Relaxed structures: P63/mmc CuAlO2(10-10) on Fm-3m Xe(111)

3 cells of CuAlO2(10-10) on 6 of Xe(111), with [1-210] along [10-1]; the film is strained by +4.1% and −2.7% in the plane and −0.4% along its normal. The learned potential PET-MAD placed the film on the substrate, for up to three pairs of terminations. DFT then relaxed up to 6 Å on each side of the interface, with the rest of the substrate held and the rest of the film rigid, and the same atoms of each slab alone.

The interface (48 Al, 48 Cu, 96 O and 36 Xe atoms), relaxed in r2SCAN+rVV10:
228
Lattice="-8.6563 0 0 2.1641 -11.2449 0 0 0 53.76" pbc="T T F"
Xe -4.337 -10.004 6.895
Xe -0.009 -10.004 6.895
Xe -6.501 -6.256 6.895
Xe -2.173 -6.256 6.895
Xe -4.337 -2.508 6.895
Xe -0.009 -2.508 6.895
Xe -6.504 -8.747 10.508
Xe -2.176 -8.747 10.508
Xe -4.34 -4.999 10.508
Xe -0.012 -4.999 10.508
Xe -6.504 -1.25 10.508
Xe -2.176 -1.25 10.508
Xe -4.328 -7.497 14.118
Xe 0 -7.497 14.118
Xe -6.492 -3.748 14.118
Xe -2.164 -3.748 14.118
Xe -4.328 0 14.118
Xe 0 0 14.118
Xe -4.328 -9.995 17.652
Xe 0 -9.995 17.652
Xe -6.492 -6.247 17.652
Xe -2.164 -6.247 17.652
Xe -4.328 -2.499 17.652
Xe 0 -2.499 17.652
Xe -2.137 -8.753 21.224
Xe -6.493 -8.715 21.23
Xe -4.317 -4.973 21.289
Xe 0.004 -4.938 21.302
Xe -6.475 -1.227 21.284
Xe -2.138 -1.239 21.301
Xe -4.325 -7.464 24.751
Xe 0.05 -7.49 24.812
Xe -6.439 -11.237 24.928
Xe -2.138 -11.207 24.955
Xe -6.438 -3.706 25.078
Xe -2.121 -3.731 25.109
O -4.078 -9.545 28.067
O -1.193 -9.538 28.073
O 1.692 -9.536 28.073
Cu -6.836 -7.683 28.064
Cu -3.952 -7.684 28.071
Cu -1.077 -7.681 28.071
O -6.717 -5.829 28.071
O -3.832 -5.822 28.072
O -0.947 -5.824 28.073
Al -5.529 -10.282 28.885
Al -2.644 -10.283 28.885
Al 0.242 -10.278 28.888
Al -5.267 -5.083 28.887
Al -2.382 -5.079 28.886
Al 0.505 -5.086 28.888
O -6.663 -3.92 29.602
O -3.777 -3.918 29.608
O -0.891 -3.92 29.602
O -6.298 -0.201 29.604
O -3.412 -0.2 29.604
O -0.527 -0.199 29.6
Cu -6.481 -2.061 29.714
Cu -3.595 -2.059 29.716
Cu -0.709 -2.06 29.713
O -5.552 -9.534 30.561
O -2.668 -9.534 30.561
O 0.218 -9.533 30.564
Cu -5.396 -7.684 30.563
Cu -2.514 -7.682 30.559
Cu 0.372 -7.683 30.567
O -5.243 -5.833 30.563
O -2.359 -5.831 30.561
O 0.527 -5.833 30.564
Al -4.122 -10.522 31.317
Al -1.237 -10.522 31.317
Al 1.65 -10.522 31.316
Al -6.674 -4.844 31.318
Al -3.789 -4.843 31.319
Al -0.904 -4.843 31.318
O -5.221 -3.899 32.13
O -2.334 -3.899 32.13
O 0.551 -3.9 32.129
Cu -7.923 -2.06 32.135
Cu -5.037 -2.06 32.136
Cu -2.152 -2.06 32.136
O -7.74 -0.221 32.129
O -4.855 -0.22 32.129
O -1.968 -0.22 32.128
O -4.122 -9.545 32.954
O -1.237 -9.545 32.954
O 1.649 -9.546 32.953
Cu -6.841 -7.683 32.951
Cu -3.955 -7.683 32.95
Cu -1.071 -7.682 32.951
O -6.674 -5.82 32.956
O -3.789 -5.82 32.957
O -0.903 -5.819 32.956
Al -5.578 -10.493 33.769
Al -2.693 -10.493 33.769
Al 0.193 -10.493 33.769
Al -5.218 -4.871 33.772
Al -2.333 -4.871 33.772
Al 0.553 -4.871 33.772
O -6.648 -3.909 34.585
O -3.762 -3.909 34.585
O -0.877 -3.909 34.585
Cu -6.481 -2.06 34.588
Cu -3.596 -2.06 34.588
Cu -0.71 -2.06 34.588
O -6.313 -0.211 34.585
O -3.427 -0.211 34.585
O -0.542 -0.211 34.585
O -5.567 -9.531 35.4
O -2.681 -9.531 35.4
O 0.204 -9.531 35.4
Cu -5.399 -7.682 35.398
Cu -2.514 -7.682 35.398
Cu 0.372 -7.682 35.398
O -5.23 -5.833 35.402
O -2.344 -5.833 35.402
O 0.541 -5.833 35.402
Al -4.136 -10.493 36.214
Al -1.25 -10.493 36.214
Al 1.635 -10.493 36.214
Al -6.661 -4.871 36.217
Al -3.775 -4.871 36.217
Al -0.89 -4.871 36.217
O -5.205 -3.909 37.03
O -2.32 -3.909 37.03
O 0.566 -3.909 37.03
Cu -7.924 -2.06 37.033
Cu -5.038 -2.06 37.033
Cu -2.153 -2.06 37.033
O -7.755 -0.211 37.03
O -4.87 -0.211 37.03
O -1.984 -0.211 37.03
O -4.124 -9.531 37.845
O -1.238 -9.531 37.845
O 1.647 -9.531 37.845
Cu -6.842 -7.682 37.843
Cu -3.956 -7.682 37.843
Cu -1.071 -7.682 37.843
O -6.672 -5.833 37.847
O -3.787 -5.833 37.847
O -0.902 -5.833 37.847
Al -5.578 -10.493 38.66
Al -2.693 -10.493 38.66
Al 0.193 -10.493 38.66
Al -5.218 -4.871 38.662
Al -2.333 -4.871 38.662
Al 0.553 -4.871 38.662
O -6.648 -3.909 39.475
O -3.762 -3.909 39.475
O -0.877 -3.909 39.475
Cu -6.481 -2.06 39.478
Cu -3.596 -2.06 39.478
Cu -0.71 -2.06 39.478
O -6.313 -0.211 39.475
O -3.427 -0.211 39.475
O -0.542 -0.211 39.475
O -5.567 -9.531 40.29
O -2.681 -9.531 40.29
O 0.204 -9.531 40.29
Cu -5.399 -7.682 40.288
Cu -2.514 -7.682 40.288
Cu 0.372 -7.682 40.288
O -5.23 -5.833 40.293
O -2.344 -5.833 40.293
O 0.541 -5.833 40.293
Al -4.136 -10.493 41.105
Al -1.25 -10.493 41.105
Al 1.635 -10.493 41.105
Al -6.661 -4.871 41.107
Al -3.775 -4.871 41.107
Al -0.89 -4.871 41.107
O -5.202 -3.921 41.92
O -2.317 -3.921 41.92
O 0.569 -3.921 41.92
Cu -7.923 -2.059 41.926
Cu -5.038 -2.059 41.926
Cu -2.152 -2.059 41.926
O -7.759 -0.199 41.919
O -4.873 -0.199 41.919
O -1.988 -0.199 41.919
O -4.137 -9.523 42.746
O -1.251 -9.523 42.746
O 1.634 -9.523 42.746
O -6.66 -5.844 42.746
O -3.775 -5.844 42.746
O -0.889 -5.844 42.746
Cu -6.841 -7.683 42.752
Cu -3.956 -7.683 42.752
Cu -1.07 -7.683 42.752
Al -5.593 -10.468 43.559
Al -2.708 -10.468 43.559
Al 0.178 -10.468 43.559
Al -5.205 -4.897 43.56
Al -2.32 -4.897 43.56
Al 0.566 -4.897 43.56
O -6.634 -3.911 44.314
O -3.749 -3.911 44.314
O -0.864 -3.911 44.314
Cu -6.482 -2.061 44.313
Cu -3.596 -2.061 44.313
Cu -0.711 -2.061 44.313
O -6.327 -0.212 44.312
O -3.442 -0.212 44.312
O -0.556 -0.212 44.312
Cu -5.4 -7.685 45.173
Cu -2.515 -7.685 45.173
Cu 0.371 -7.685 45.173
O -5.582 -9.548 45.28
O -2.696 -9.548 45.28
O 0.189 -9.548 45.28
O -5.217 -5.823 45.279
O -2.331 -5.823 45.279
O 0.554 -5.823 45.279
Al -4.187 -10.71 45.998
Al -1.301 -10.71 45.998
Al 1.584 -10.71 45.998
Al -6.613 -4.662 45.999
Al -3.727 -4.662 45.999
Al -0.842 -4.662 45.999
O -5.162 -3.919 46.81
O -2.276 -3.919 46.81
O 0.609 -3.919 46.81
Cu -7.924 -2.064 46.839
Cu -5.038 -2.064 46.839
Cu -2.153 -2.064 46.839
O -7.802 -0.209 46.807
O -4.917 -0.209 46.807
O -2.031 -0.209 46.807

The strained slab of P63/mmc CuAlO2(10-10) alone (48 Al, 48 Cu and 96 O atoms), relaxed in r2SCAN+rVV10:
192
Lattice="-8.6563 0 0 2.1641 -11.2449 0 0 0 32" pbc="T T F"
O -4.078 -9.54 6.636
O -1.193 -9.54 6.636
O 1.693 -9.54 6.636
Cu -6.841 -7.684 6.63
Cu -3.956 -7.685 6.63
Cu -1.07 -7.684 6.63
O -6.719 -5.829 6.638
O -3.834 -5.829 6.638
O -0.948 -5.829 6.638
Al -5.529 -10.279 7.45
Al -2.643 -10.278 7.45
Al 0.242 -10.278 7.45
Al -5.268 -5.09 7.451
Al -2.383 -5.09 7.451
Al 0.503 -5.09 7.451
O -6.662 -3.923 8.165
O -3.776 -3.923 8.166
O -0.891 -3.923 8.165
O -6.299 -0.2 8.165
O -3.414 -0.199 8.166
O -0.528 -0.2 8.165
Cu -6.481 -2.061 8.284
Cu -3.595 -2.061 8.284
Cu -0.71 -2.061 8.284
O -5.553 -9.534 9.126
O -2.667 -9.533 9.126
O 0.218 -9.533 9.125
Cu -5.399 -7.684 9.13
Cu -2.513 -7.683 9.13
Cu 0.372 -7.683 9.13
O -5.244 -5.834 9.128
O -2.358 -5.834 9.128
O 0.528 -5.834 9.127
Al -4.122 -10.523 9.88
Al -1.236 -10.523 9.88
Al 1.648 -10.523 9.88
Al -6.674 -4.843 9.881
Al -3.789 -4.843 9.881
Al -0.903 -4.843 9.881
O -5.22 -3.899 10.693
O -2.334 -3.9 10.692
O 0.551 -3.899 10.692
Cu -7.923 -2.06 10.697
Cu -5.037 -2.06 10.697
Cu -2.152 -2.061 10.697
O -7.741 -0.22 10.692
O -4.855 -0.22 10.692
O -1.97 -0.221 10.693
O -4.122 -9.545 11.517
O -1.236 -9.544 11.517
O 1.649 -9.544 11.517
Cu -6.841 -7.682 11.513
Cu -3.956 -7.682 11.513
Cu -1.07 -7.682 11.513
O -6.674 -5.819 11.519
O -3.789 -5.819 11.519
O -0.903 -5.819 11.519
Al -5.578 -10.492 12.333
Al -2.692 -10.492 12.333
Al 0.193 -10.492 12.333
Al -5.218 -4.87 12.335
Al -2.332 -4.87 12.335
Al 0.553 -4.87 12.335
O -6.647 -3.908 13.148
O -3.762 -3.908 13.148
O -0.876 -3.908 13.148
O -6.312 -0.21 13.148
O -3.427 -0.21 13.148
O -0.541 -0.21 13.148
Cu -6.481 -2.059 13.151
Cu -3.595 -2.059 13.151
Cu -0.71 -2.059 13.151
O -5.566 -9.53 13.963
O -2.681 -9.53 13.963
O 0.205 -9.53 13.963
Cu -5.399 -7.681 13.961
Cu -2.513 -7.681 13.961
Cu 0.372 -7.681 13.961
O -5.229 -5.832 13.966
O -2.344 -5.832 13.966
O 0.542 -5.832 13.966
Al -4.135 -10.492 14.778
Al -1.25 -10.492 14.778
Al 1.636 -10.492 14.778
Al -6.66 -4.87 14.78
Al -3.775 -4.87 14.78
Al -0.889 -4.87 14.78
O -5.205 -3.908 15.593
O -2.319 -3.908 15.593
O 0.566 -3.908 15.593
Cu -7.923 -2.059 15.597
Cu -5.038 -2.059 15.597
Cu -2.152 -2.059 15.597
O -7.755 -0.21 15.594
O -4.869 -0.21 15.594
O -1.984 -0.21 15.594
O -4.123 -9.53 16.408
O -1.238 -9.53 16.408
O 1.647 -9.53 16.408
Cu -6.841 -7.681 16.406
Cu -3.956 -7.681 16.406
Cu -1.071 -7.681 16.406
O -6.672 -5.832 16.411
O -3.786 -5.832 16.411
O -0.901 -5.832 16.411
Al -5.578 -10.492 17.223
Al -2.692 -10.492 17.223
Al 0.193 -10.492 17.223
Al -5.218 -4.87 17.225
Al -2.332 -4.87 17.225
Al 0.553 -4.87 17.225
O -6.647 -3.908 18.038
O -3.762 -3.908 18.038
O -0.876 -3.908 18.038
Cu -6.481 -2.059 18.042
Cu -3.595 -2.059 18.042
Cu -0.71 -2.059 18.042
O -6.312 -0.21 18.039
O -3.427 -0.21 18.039
O -0.541 -0.21 18.039
O -5.566 -9.53 18.853
O -2.681 -9.53 18.853
O 0.205 -9.53 18.853
Cu -5.399 -7.681 18.851
Cu -2.513 -7.681 18.851
Cu 0.372 -7.681 18.851
O -5.229 -5.832 18.856
O -2.344 -5.832 18.856
O 0.542 -5.832 18.856
Al -4.135 -10.492 19.668
Al -1.25 -10.492 19.668
Al 1.636 -10.492 19.668
Al -6.66 -4.87 19.67
Al -3.775 -4.87 19.67
Al -0.889 -4.87 19.67
O -5.202 -3.92 20.483
O -2.316 -3.92 20.483
O 0.569 -3.92 20.483
Cu -7.923 -2.058 20.49
Cu -5.037 -2.058 20.49
Cu -2.152 -2.058 20.49
O -7.758 -0.198 20.483
O -4.873 -0.198 20.483
O -1.987 -0.198 20.483
O -4.136 -9.521 21.309
O -1.251 -9.521 21.309
O 1.635 -9.521 21.309
Cu -6.841 -7.682 21.315
Cu -3.955 -7.682 21.315
Cu -1.07 -7.682 21.315
O -6.659 -5.843 21.31
O -3.774 -5.843 21.31
O -0.889 -5.843 21.31
Al -5.593 -10.467 22.123
Al -2.707 -10.467 22.123
Al 0.178 -10.467 22.123
Al -5.205 -4.896 22.123
Al -2.319 -4.896 22.123
Al 0.566 -4.896 22.123
O -6.634 -3.91 22.877
O -3.749 -3.91 22.877
O -0.863 -3.91 22.877
Cu -6.481 -2.06 22.876
Cu -3.596 -2.06 22.876
Cu -0.711 -2.06 22.876
O -6.327 -0.211 22.875
O -3.442 -0.211 22.875
O -0.556 -0.211 22.875
Cu -5.4 -7.684 23.737
Cu -2.514 -7.684 23.737
Cu 0.371 -7.684 23.737
O -5.581 -9.547 23.843
O -2.696 -9.547 23.843
O 0.19 -9.547 23.843
O -5.216 -5.822 23.842
O -2.331 -5.822 23.842
O 0.554 -5.822 23.842
Al -4.186 -10.709 24.562
Al -1.301 -10.709 24.562
Al 1.585 -10.709 24.562
Al -6.612 -4.661 24.562
Al -3.727 -4.661 24.562
Al -0.841 -4.661 24.562
O -5.161 -3.918 25.374
O -2.276 -3.918 25.374
O 0.61 -3.918 25.374
Cu -7.923 -2.063 25.402
Cu -5.038 -2.063 25.402
Cu -2.153 -2.063 25.402
O -7.802 -0.208 25.37
O -4.916 -0.208 25.37
O -2.031 -0.208 25.37
